Relaxed structures from a DFT study of Mg on Al's site in a stack of amorphous Al2O3 between Ru(0001) electrodes

They can include metastable forms and reference structures, such as a clean host or a free molecule. Learned potentials proposed many of the starting structures, and made any amorphous part.

A periodic cell (Al55MgO84Ru75), relaxed in r2SCAN:
215
Lattice="9.7515 0 0 0.3751 9.7442 0 0.039 -0.5959 27.3026" pbc="T T T"
Ru 3.308 0.403 0.025
Ru 8.542 1.695 0.007
Ru 1.402 2.355 0.035
Ru 3.98 2.954 0.014
Ru 9.323 4.261 0.007
Ru 2.113 4.991 0.037
Ru 0.301 6.835 0.023
Ru 5.487 8.207 0.034
Ru 5.921 1.025 0.055
Ru 8.145 3.2 2.039
Ru 6.284 5.157 2.024
Ru 7.035 7.754 2.042
Ru 2.518 9.06 2.046
Ru 7.415 0.601 2.068
Ru 0.271 1.24 2.054
Ru 2.904 1.913 2.111
Ru 5.519 2.576 2.076
Ru 0.999 3.842 2.124
Ru 3.648 4.493 2.086
Ru 8.911 5.804 2.076
Ru 1.775 6.465 2.07
Ru 4.389 7.085 2.063
Ru 9.661 8.394 2.056
Ru 5.15 9.694 2.066
Ru 3.266 0.389 4.21
Ru 5.907 1.051 4.212
Ru 8.532 1.696 4.207
Ru 1.403 2.329 4.24
Ru 4.03 2.991 4.214
Ru 6.653 3.64 4.199
Ru 9.264 4.287 4.216
Ru 2.148 4.935 4.214
Ru 4.784 5.593 4.197
Ru 7.395 6.24 4.208
Ru 10.007 6.897 4.21
Ru 2.903 7.556 4.191
Ru 5.525 8.184 4.197
Ru 8.163 8.84 4.206
Ru 1.023 9.487 4.224
Ru 4.765 -0.046 6.31
Ru 5.542 2.552 6.34
Ru 3.639 4.515 6.345
Ru 6.258 5.137 6.317
Ru 1.757 6.461 6.309
Ru 7.388 0.622 6.352
Ru 0.258 1.255 6.38
Ru 2.895 1.892 6.385
Ru 8.151 3.207 6.376
Ru 1.004 3.855 6.374
Ru 8.902 5.799 6.362
Ru 4.391 7.094 6.356
Ru 7.01 7.74 6.372
Ru 9.647 8.397 6.38
Ru 2.507 9.057 6.38
Ru 3.262 0.371 8.44
Ru 5.841 1.001 8.398
Ru 8.528 1.633 8.431
Ru 1.435 2.319 8.447
Ru 4.013 3.027 8.379
Ru 6.626 3.632 8.411
Ru 2.167 4.965 8.417
Ru 4.763 5.611 8.398
Ru 7.383 6.219 8.361
Ru 10.001 6.875 8.427
Ru 2.85 7.486 8.396
Ru 5.495 8.184 8.422
Ru 8.142 8.812 8.412
Ru 1.048 9.477 8.42
Ru 9.295 4.335 8.456
O 4.724 -0.045 9.906
O 6.416 3.418 10.308
O 8.708 1.2 10.462
Al 2.78 3.991 10.677
Mg 8.086 7.238 10.84
O 1.634 2.497 11.037
Al 9.607 2.516 11.147
O 9.024 4.213 11.141
O 7.341 8.953 11.153
Al 7.205 4.449 11.438
Al 5.33 -0.051 11.617
O 6.661 6.098 11.639
Al 7.924 0.508 11.949
O 4.102 3.638 11.881
O 1.975 5.012 11.961
Al 0.272 5.181 12.292
O 9.296 6.738 12.306
O 3.971 1.033 12.419
O 6.367 1.229 12.389
Al 2.39 1.769 12.464
O 5.035 8.447 12.739
O 9.194 1.929 12.786
Al 5.406 2.673 12.782
O 6.983 3.636 12.973
Al 5.78 6.835 12.977
O 1.674 0.328 13.197
Al 3.215 4.554 13.254
O 9.019 9.231 13.285
O 4.36 5.946 13.477
Al 3.758 9.436 13.655
O 2.433 2.915 13.772
Al 8.828 7.562 13.788
O 9.577 4.427 13.86
Al 9.786 0.633 14.011
Al 8.247 3.193 14.208
O 7.107 7.197 14.234
O 4.89 3.22 14.425
O 2.418 5.229 14.759
O 3.378 8.168 14.92
O 10.044 6.976 14.976
O 8.605 1.615 15.118
O 3.749 0.735 15.173
Al 3.382 2.496 15.245
Al 0.713 5.206 15.19
Al 3.7 6.404 15.181
O 0.607 -0.165 15.551
O 7.41 4.005 15.636
O 5.322 5.942 15.849
Al 5.612 4.141 15.905
Al 6.692 7.296 16.007
Al 1.244 7.908 16.151
O 1.916 2.319 16.409
O 8.001 8.647 16.44
Al 3.902 9.197 16.355
Al 7.788 0.696 16.473
O 4.016 3.535 16.633
O 9.862 4.74 16.69
O 2.622 6.823 16.748
O 6.279 1.418 16.841
Al 0.93 0.98 16.851
O 5.357 8.355 16.879
Al 8.198 4.594 17.171
O 7.576 6.346 17.349
O 2.177 -0.186 17.581
O 9.133 1.18 17.756
Al 2.714 3.095 17.808
O 6.208 3.987 17.833
O 0.5 8.018 17.758
Al 8.552 7.682 18.124
Al 5.659 2.275 18.158
Al 3.012 6.271 18.348
Al 5.68 7.885 18.548
O 4.754 6.367 18.61
O 3.936 1.974 18.661
O 2.584 4.649 18.809
O 8.665 3.938 18.853
O 1.289 2.565 19.004
O 7.256 8.577 19.037
Al 1.577 8.772 18.999
Al 9.271 2.26 19.211
Al 5.645 4.993 19.171
O 6.617 1.675 19.622
O 2.576 7.431 19.585
O 4.931 8.91 19.74
O 9.068 6.796 19.784
Al 1.694 3.892 20.137
Al 8.535 5.138 20.237
O 6.772 5.865 20.177
O 10.066 9.163 20.157
Al 6.142 0.014 20.276
Al 3.431 1.472 20.267
O 5.035 3.868 20.312
O 2.256 0.156 20.457
Al 3.606 8.236 20.82
Al 6.275 2.89 20.934
O 9.437 1.826 21.035
Al 8.907 8.074 21.062
O 2.71 2.878 21.157
O 7.791 3.816 21.21
O 0.55 4.756 21.162
O 4.813 0.997 21.306
O 7.28 -0.419 21.576
Al 0.729 0.365 21.552
Al 6.31 6.215 21.85
O 4.894 7.305 21.825
O 7.961 6.789 22.299
O 2.602 8.09 22.316
Al 8.435 2.604 22.361
O 6.499 2.368 22.604
O 9.895 8.797 22.586
Al 2.654 2.723 22.889
Al 0.601 4.796 22.95
O 1.655 1.27 23.01
Al 5.027 0.937 23.068
O 5.959 5.063 23.142
Al 7.951 -0.164 23.334
Al 4.127 7.749 23.418
O 4.213 2.434 23.593
O 9.116 3.76 23.57
O 2.145 4.237 23.587
Al 1.452 7.771 23.64
O 3.786 -0.222 23.75
O 8.67 1.392 23.704
O 0.406 6.343 23.732
Al 5.658 3.448 23.877
O 6.292 0.212 23.963
Al 8.466 6.704 24.012
O 2.96 6.763 24.362
O 5.613 7.432 24.41
Al 2.272 0.403 24.453
O 8.273 8.308 24.671
Al 5.93 5.786 24.882
Al 8.554 2.684 24.997
Al 2.879 5.126 25.033
O 1.507 8.943 24.965
O 6.806 3.048 25.149
O 4.622 4.603 25.108
O 7.65 5.707 25.157
Al 6.549 8.747 25.206
O 2.785 1.36 25.821
Ru 1.08 8.863 27.213
Ru 6.691 3.02 27.263
Ru 4.786 4.948 27.291
Ru 7.502 5.668 27.285
Ru 2.956 6.956 27.296
Ru 8.229 8.278 27.282

A periodic cell (Al55MgO84Ru75), relaxed in r2SCAN:
215
Lattice="9.7515 0 0 0.3751 9.7442 0 0.039 -0.5959 27.3026" pbc="T T T"
Ru 3.33 0.389 0.017
Ru 8.562 1.68 0.001
Ru 1.425 2.339 0.032
Ru 4.003 2.94 0.011
Ru 9.343 4.243 -0.002
Ru 2.132 4.975 0.034
Ru 0.321 6.821 0.017
Ru 5.509 8.188 0.03
Ru 5.942 1.011 0.052
Ru 0.295 1.223 2.05
Ru 8.17 3.184 2.031
Ru 6.308 5.142 2.019
Ru 7.059 7.738 2.037
Ru 9.684 8.377 2.047
Ru 2.541 9.044 2.041
Ru 7.439 0.584 2.063
Ru 2.927 1.896 2.106
Ru 5.543 2.56 2.071
Ru 1.023 3.825 2.119
Ru 3.67 4.476 2.083
Ru 8.933 5.787 2.067
Ru 1.798 6.448 2.066
Ru 4.413 7.069 2.058
Ru 5.173 9.678 2.061
Ru 3.292 0.37 4.204
Ru 5.933 1.031 4.204
Ru 8.556 1.678 4.2
Ru 1.428 2.314 4.236
Ru 4.055 2.973 4.207
Ru 6.682 3.619 4.192
Ru 9.29 4.269 4.211
Ru 2.171 4.914 4.211
Ru 4.807 5.576 4.188
Ru 7.425 6.221 4.203
Ru 0.278 6.877 4.204
Ru 2.926 7.538 4.187
Ru 5.549 8.167 4.189
Ru 8.188 8.822 4.199
Ru 1.048 9.469 4.217
Ru 4.793 -0.064 6.303
Ru 7.413 0.601 6.347
Ru 5.569 2.53 6.328
Ru 3.666 4.495 6.336
Ru 6.284 5.118 6.297
Ru 1.783 6.444 6.304
Ru 4.42 7.078 6.344
Ru 0.286 1.233 6.371
Ru 2.924 1.872 6.377
Ru 8.19 3.191 6.377
Ru 1.028 3.837 6.375
Ru 8.937 5.769 6.359
Ru 7.036 7.72 6.367
Ru 9.674 8.374 6.375
Ru 2.534 9.037 6.373
Ru 7.402 6.2 8.336
Ru 3.292 0.353 8.433
Ru 5.865 0.979 8.395
Ru 8.553 1.597 8.417
Ru 1.478 2.292 8.431
Ru 4.047 3.004 8.371
Ru 6.66 3.622 8.377
Ru 2.209 4.954 8.4
Ru 4.786 5.594 8.385
Ru 10.027 6.866 8.417
Ru 2.881 7.469 8.391
Ru 5.522 8.165 8.417
Ru 8.166 8.781 8.402
Ru 1.077 9.453 8.412
Ru 9.326 4.304 8.514
O 4.728 -0.039 9.934
O 6.489 3.389 10.247
O 8.763 1.124 10.446
Al 2.82 3.988 10.643
O 9.297 4.171 10.837
Mg 7.901 7.067 10.828
O 1.726 2.466 11.038
Al 9.644 2.486 11.098
O 7.328 8.864 11.178
Al 5.352 -0.081 11.617
Al 6.147 4.427 11.56
O 6.364 6.134 11.665
Al 7.957 0.429 11.905
O 4.359 3.827 11.907
O 2.014 5.008 11.93
Al 0.236 5.125 12.139
O 9.2 6.665 12.243
O 6.418 1.119 12.457
O 4.021 1.154 12.502
Al 2.371 1.777 12.504
O 9.225 1.937 12.757
O 4.962 8.52 12.78
Al 5.38 2.442 12.999
O 6.853 3.59 12.95
Al 5.708 6.939 13.066
O 1.688 0.352 13.241
Al 3.191 4.653 13.25
O 9.079 9.197 13.239
O 4.334 5.997 13.556
Al 3.356 -0.275 13.734
O 2.529 2.985 13.744
Al 8.812 7.533 13.719
O 9.547 4.42 13.763
Al 9.749 0.646 14.013
Al 8.191 3.217 14.135
O 7.083 7.253 14.236
O 4.948 3.113 14.572
O 2.368 5.282 14.739
O 10.001 6.986 14.944
O 3.348 8.188 14.975
O 8.525 1.617 15.066
Al 0.659 5.211 15.109
O 3.714 0.761 15.227
Al 3.362 2.538 15.295
Al 3.664 6.414 15.258
O 0.566 -0.147 15.559
O 7.409 4.041 15.617
O 5.318 5.966 15.878
Al 5.607 4.157 15.964
Al 6.688 7.319 16.026
Al 1.201 7.907 16.137
O 1.882 2.33 16.403
Al 3.878 9.217 16.41
Al 7.751 0.716 16.461
O 7.97 8.668 16.464
O 3.916 3.662 16.642
O 9.877 4.737 16.635
O 2.585 6.826 16.774
Al 0.904 0.989 16.865
O 6.24 1.424 16.852
O 5.335 8.366 16.907
Al 8.226 4.615 17.139
O 7.584 6.35 17.344
O 2.147 -0.163 17.607
O 9.094 1.208 17.738
Al 2.659 3.134 17.814
O 6.165 3.979 17.823
O 0.476 8.029 17.753
Al 8.532 7.695 18.136
Al 5.644 2.27 18.187
Al 2.978 6.27 18.372
O 3.904 1.989 18.641
O 4.723 6.366 18.627
Al 5.65 7.884 18.572
O 8.648 3.961 18.828
O 2.534 4.663 18.844
O 1.25 2.57 18.997
Al 1.549 8.777 19.003
O 7.229 8.568 19.055
Al 9.227 2.272 19.208
Al 5.622 4.988 19.17
O 6.624 1.671 19.623
O 2.55 7.444 19.592
O 4.905 8.931 19.745
O 9.051 6.805 19.785
Al 1.653 3.882 20.154
Al 8.512 5.145 20.233
O 6.749 5.864 20.175
O 10.04 9.178 20.153
Al 6.13 0.015 20.284
Al 3.417 1.478 20.257
O 5.018 3.842 20.291
O 2.239 0.167 20.471
Al 3.582 8.246 20.825
Al 6.251 2.878 20.943
O 9.422 1.838 21.031
Al 8.894 8.078 21.07
O 2.688 2.875 21.155
O 7.77 3.808 21.189
O 0.516 4.76 21.167
O 4.815 1.029 21.296
O 7.264 -0.416 21.585
Al 0.709 0.38 21.555
O 4.878 7.308 21.809
Al 6.297 6.223 21.852
O 7.954 6.789 22.292
O 2.588 8.079 22.317
Al 8.418 2.613 22.36
O 6.493 2.372 22.612
O 9.886 8.803 22.583
Al 2.643 2.724 22.889
O 1.641 1.275 23.014
Al 0.588 4.8 22.953
Al 5.025 0.944 23.067
O 5.949 5.063 23.134
Al 7.942 -0.157 23.341
Al 4.12 7.746 23.409
O 4.205 2.439 23.586
O 9.099 3.768 23.565
O 2.136 4.242 23.58
Al 1.445 7.77 23.644
O 3.779 -0.22 23.723
O 8.666 1.398 23.698
O 0.397 6.347 23.731
Al 5.649 3.454 23.886
O 6.284 0.22 23.972
Al 8.456 6.705 24.008
Al 2.271 0.402 24.448
O 2.96 6.762 24.364
O 5.619 7.435 24.374
O 8.267 8.309 24.666
Al 5.921 5.796 24.884
Al 8.551 2.687 24.997
Al 2.876 5.122 25.032
O 1.506 8.944 24.962
O 6.802 3.043 25.147
O 4.621 4.601 25.101
O 7.643 5.702 25.147
Al 6.541 8.741 25.205
O 2.804 1.347 25.815
Ru 1.099 8.849 27.211
Ru 6.709 3.006 27.26
Ru 4.805 4.938 27.288
Ru 7.521 5.654 27.279
Ru 2.975 6.94 27.292
Ru 8.246 8.262 27.276

A periodic cell (Al55MgO84Ru75), relaxed in r2SCAN:
215
Lattice="9.7515 0 0 0.3751 9.7442 0 0.039 -0.5959 27.3026" pbc="T T T"
Ru 3.305 0.345 0.019
Ru 8.536 1.641 0.003
Ru 1.394 2.302 0.033
Ru 3.984 2.898 0.006
Ru 9.321 4.209 0.005
Ru 2.109 4.938 0.028
Ru 0.297 6.778 0.021
Ru 5.487 8.149 0.029
Ru 5.912 0.972 0.058
Ru 0.265 1.18 2.049
Ru 8.14 3.137 2.038
Ru 6.28 5.098 2.019
Ru 7.034 7.697 2.04
Ru 2.513 9 2.045
Ru 7.411 0.54 2.069
Ru 2.898 1.85 2.104
Ru 5.515 2.514 2.078
Ru 0.998 3.783 2.118
Ru 3.643 4.436 2.081
Ru 8.904 5.748 2.076
Ru 1.771 6.405 2.065
Ru 4.383 7.026 2.059
Ru 9.657 8.335 2.054
Ru 5.143 9.632 2.064
Ru 3.26 0.321 4.208
Ru 5.9 0.98 4.208
Ru 8.529 1.624 4.205
Ru 1.395 2.262 4.229
Ru 4.016 2.93 4.188
Ru 6.648 3.57 4.191
Ru 9.261 4.227 4.2
Ru 2.149 4.871 4.214
Ru 4.778 5.528 4.188
Ru 7.393 6.177 4.205
Ru 9.999 6.829 4.212
Ru 2.908 7.485 4.196
Ru 5.522 8.114 4.19
Ru 8.154 8.764 4.211
Ru 1.02 9.418 4.222
Ru 4.765 -0.124 6.305
Ru 5.521 2.456 6.314
Ru 6.254 5.061 6.283
Ru 1.748 6.393 6.307
Ru 7.375 0.549 6.354
Ru 0.251 1.181 6.377
Ru 2.88 1.817 6.366
Ru 8.153 3.124 6.354
Ru 1.006 3.781 6.358
Ru 3.643 4.452 6.351
Ru 8.889 5.737 6.369
Ru 4.396 7.012 6.376
Ru 7.009 7.662 6.396
Ru 9.647 8.331 6.377
Ru 2.509 8.983 6.373
Ru 3.259 0.307 8.438
Ru 5.852 0.973 8.416
Ru 8.501 1.58 8.438
Ru 1.422 2.25 8.435
Ru 3.989 2.94 8.359
Ru 6.635 3.5 8.358
Ru 9.333 4.257 8.428
Ru 2.156 4.898 8.392
Ru 4.797 5.476 8.447
Ru 7.367 6.097 8.419
Ru 10.005 6.824 8.426
Ru 2.842 7.412 8.392
Ru 5.488 8.159 8.421
Ru 8.149 8.75 8.401
Ru 1.068 9.407 8.415
O 4.71 -0.052 9.914
O 6.4 4.741 9.889
O 8.687 1.294 10.488
Al 2.808 4.026 10.652
Mg 8.142 7.365 10.852
O 1.624 2.568 11.064
Al 9.594 2.611 11.149
O 8.985 4.307 11.138
O 7.33 9.042 11.164
Al 7.19 4.701 11.463
Al 5.316 0.018 11.619
O 6.77 6.331 11.831
O 4.163 3.745 11.858
O 1.993 5.074 11.922
Al 7.91 0.588 11.952
O 6.347 1.331 12.34
Al 0.292 5.269 12.266
O 9.376 6.851 12.307
O 3.959 1.139 12.441
Al 2.361 1.845 12.49
O 9.182 2.031 12.803
Al 5.362 2.724 12.816
O 5.03 8.57 12.807
O 6.947 3.699 12.865
Al 5.789 6.982 13.088
O 1.66 0.418 13.24
Al 3.219 4.67 13.225
O 9.006 9.321 13.29
O 4.369 6.046 13.498
Al 3.367 -0.212 13.698
O 2.468 3.021 13.767
O 9.561 4.521 13.829
Al 8.841 7.643 13.792
Al 9.759 0.719 14.037
Al 8.233 3.268 14.162
O 7.129 7.325 14.306
O 4.921 3.271 14.458
O 2.397 5.335 14.718
O 10.039 7.06 14.995
O 3.347 8.255 14.967
O 8.565 1.694 15.115
O 3.754 0.82 15.198
Al 0.7 5.288 15.172
Al 3.688 6.477 15.208
Al 3.383 2.587 15.256
O 0.576 -0.085 15.572
O 7.406 4.094 15.594
Al 5.613 4.22 15.921
O 5.325 6.024 15.86
Al 6.707 7.377 16.054
Al 1.269 7.984 16.157
O 1.916 2.376 16.409
Al 3.917 9.286 16.389
Al 7.783 0.764 16.487
O 8.001 8.72 16.503
O 3.982 3.653 16.631
O 9.868 4.775 16.665
O 6.266 1.476 16.844
O 2.617 6.852 16.76
Al 0.928 1.045 16.876
O 5.355 8.421 16.914
Al 8.207 4.645 17.152
O 7.589 6.394 17.362
O 2.172 -0.134 17.59
O 9.123 1.244 17.762
Al 2.707 3.156 17.811
O 6.214 4.033 17.807
O 0.512 8.064 17.766
Al 8.564 7.734 18.14
Al 5.668 2.322 18.178
Al 3.01 6.304 18.357
O 3.932 2.01 18.64
O 4.755 6.401 18.62
Al 5.673 7.922 18.575
O 8.663 3.986 18.842
O 2.575 4.69 18.831
O 1.283 2.6 19.003
Al 1.579 8.812 19.012
O 7.253 8.596 19.069
Al 9.257 2.308 19.222
Al 5.659 5.027 19.161
O 6.639 1.701 19.62
O 2.579 7.468 19.587
O 9.074 6.826 19.793
O 4.926 8.955 19.758
Al 1.692 3.916 20.15
Al 8.534 5.167 20.241
O 6.772 5.888 20.186
O 10.06 9.195 20.163
Al 6.152 0.046 20.286
Al 3.436 1.498 20.253
O 5.046 3.866 20.262
O 2.254 0.187 20.463
Al 3.603 8.262 20.829
Al 6.269 2.904 20.941
O 9.44 1.856 21.04
Al 8.906 8.098 21.071
O 2.717 2.9 21.157
O 7.789 3.832 21.202
O 0.544 4.776 21.17
O 4.829 1.053 21.298
O 7.281 -0.392 21.589
Al 0.723 0.392 21.559
O 4.892 7.32 21.82
Al 6.31 6.235 21.86
O 7.959 6.807 22.305
O 2.597 8.098 22.316
Al 8.429 2.622 22.365
O 6.505 2.388 22.61
O 9.895 8.81 22.589
Al 2.656 2.731 22.889
O 1.654 1.282 23.011
Al 0.597 4.804 22.957
Al 5.033 0.95 23.067
O 5.95 5.073 23.14
Al 7.953 -0.153 23.346
Al 4.125 7.752 23.415
O 4.214 2.442 23.594
O 9.107 3.775 23.573
O 2.14 4.24 23.589
Al 1.45 7.772 23.637
O 3.788 -0.214 23.729
O 8.675 1.403 23.705
O 0.401 6.35 23.736
Al 5.657 3.458 23.888
O 6.292 0.222 23.967
Al 8.462 6.709 24.019
Al 2.273 0.401 24.444
O 2.962 6.758 24.35
O 5.612 7.439 24.404
O 8.27 8.313 24.678
Al 5.922 5.796 24.891
Al 8.555 2.692 25.001
Al 2.88 5.125 25.035
O 1.512 8.939 24.961
O 4.623 4.6 25.105
O 6.803 3.035 25.152
O 7.644 5.701 25.153
Al 6.544 8.753 25.209
O 2.79 1.332 25.824
Ru 1.076 8.813 27.214
Ru 6.683 2.968 27.262
Ru 4.785 4.897 27.289
Ru 7.494 5.619 27.284
Ru 2.95 6.901 27.296
Ru 8.225 8.225 27.279
